Relaxed structures: P63/mmc Mg(0001) on Pnma IrSi(101)

6 cells of Mg(0001) on 2 of IrSi(101), with [11-20] along [010]; the film is strained by +3.4% and +2.2% in the plane and −1.3% along its normal. The learned potential PET-MAD placed the film on the substrate, for up to three pairs of terminations. DFT then relaxed up to 6 Å on each side of the interface, with the rest of the substrate held and the rest of the film rigid, and the same atoms of each slab alone.

The interface (Ir24Mg30Si24), relaxed in r2SCAN+rVV10:
78
Lattice="3.2476 0 0 0 16.6799 0 0 0 38.4" pbc="T T F"
Si 0.804 4.07 7.653
Si 0.804 12.41 7.653
Si 0.807 0.392 8.083
Si 0.807 8.732 8.083
Ir 2.43 2.258 8.249
Ir 2.43 10.598 8.249
Ir 0.808 6.362 8.388
Ir 0.808 14.702 8.388
Ir 2.431 8.289 9.943
Ir 2.431 16.629 9.943
Ir 0.808 4.035 10.023
Ir 0.808 12.374 10.023
Si 2.433 5.847 10.087
Si 2.433 14.187 10.087
Si 2.435 2.252 10.67
Si 2.435 10.592 10.67
Si 0.809 0.346 11.665
Si 0.809 8.686 11.665
Si 0.814 5.109 12.187
Si 0.814 13.449 12.187
Ir 0.812 2.663 12.416
Ir 2.436 6.856 12.365
Ir 0.812 11.003 12.416
Ir 2.436 15.196 12.365
Ir 0.807 0.411 14.106
Ir 2.446 4.615 14.091
Ir 0.817 8.751 14.106
Ir 2.426 12.955 14.091
Si 2.433 2.162 14.284
Si 2.438 10.502 14.284
Si 2.457 6.945 14.799
Si 2.416 15.285 14.799
Si 0.826 5.04 15.786
Si 0.799 13.38 15.786
Si 0.805 1.454 16.388
Si 0.82 9.794 16.388
Ir 2.432 3.184 16.487
Ir 0.844 7.383 16.544
Ir 2.441 11.524 16.487
Ir 0.781 15.723 16.544
Ir 2.411 0.962 18.336
Ir 0.878 5.114 18.262
Si 2.494 6.887 18.292
Ir 2.462 9.302 18.336
Ir 0.748 13.454 18.262
Si 2.379 15.227 18.292
Si 2.513 3.347 18.799
Si 2.361 11.687 18.8
Mg 0.939 7.887 20.304
Mg 0.686 16.228 20.304
Mg 0.955 2.335 20.64
Mg 2.622 5.229 20.649
Mg 0.672 10.674 20.639
Mg 2.251 13.57 20.649
Mg 1.82 0.737 23.082
Mg 1.412 6.358 23.122
Mg 3.058 9.077 23.083
Mg 0.218 14.698 23.121
Mg 3.149 3.557 23.178
Mg 1.729 11.896 23.177
Mg 1.627 2.597 25.676
Mg 0.003 5.377 25.676
Mg 1.627 8.157 25.676
Mg 0.003 10.937 25.676
Mg 1.627 13.717 25.676
Mg 0.003 16.497 25.676
Mg 1.627 0.737 28.238
Mg 0.004 3.517 28.238
Mg 1.627 6.297 28.238
Mg 0.004 9.076 28.238
Mg 1.627 11.856 28.238
Mg 0.004 14.636 28.238
Mg 1.627 2.598 30.816
Mg 0.003 5.378 30.816
Mg 1.627 8.158 30.816
Mg 0.003 10.938 30.816
Mg 1.627 13.718 30.816
Mg 0.003 16.498 30.816

The strained slab of P63/mmc Mg(0001) alone (Mg30), relaxed in r2SCAN+rVV10:
30
Lattice="3.2476 0 0 0 16.6799 0 0 0 24" pbc="T T F"
Mg 1.627 2.596 6.864
Mg 0.002 5.375 6.863
Mg 1.626 8.156 6.862
Mg 0.003 10.936 6.864
Mg 1.627 13.715 6.863
Mg 0.004 16.495 6.864
Mg 1.629 0.726 9.44
Mg 0.004 3.506 9.44
Mg 1.626 6.286 9.439
Mg 0.002 9.065 9.439
Mg 1.627 11.845 9.44
Mg 0.006 14.625 9.44
Mg 1.627 2.593 11.997
Mg 0.003 5.373 11.997
Mg 1.627 8.153 11.997
Mg 0.003 10.933 11.997
Mg 1.627 13.713 11.997
Mg 0.003 16.493 11.997
Mg 1.627 0.733 14.56
Mg 0.003 3.513 14.56
Mg 1.627 6.293 14.56
Mg 0.003 9.072 14.56
Mg 1.627 11.852 14.56
Mg 0.003 14.633 14.56
Mg 1.626 2.594 17.138
Mg 0.002 5.374 17.138
Mg 1.626 8.154 17.138
Mg 0.002 10.934 17.138
Mg 1.626 13.714 17.138
Mg 0.002 16.494 17.138
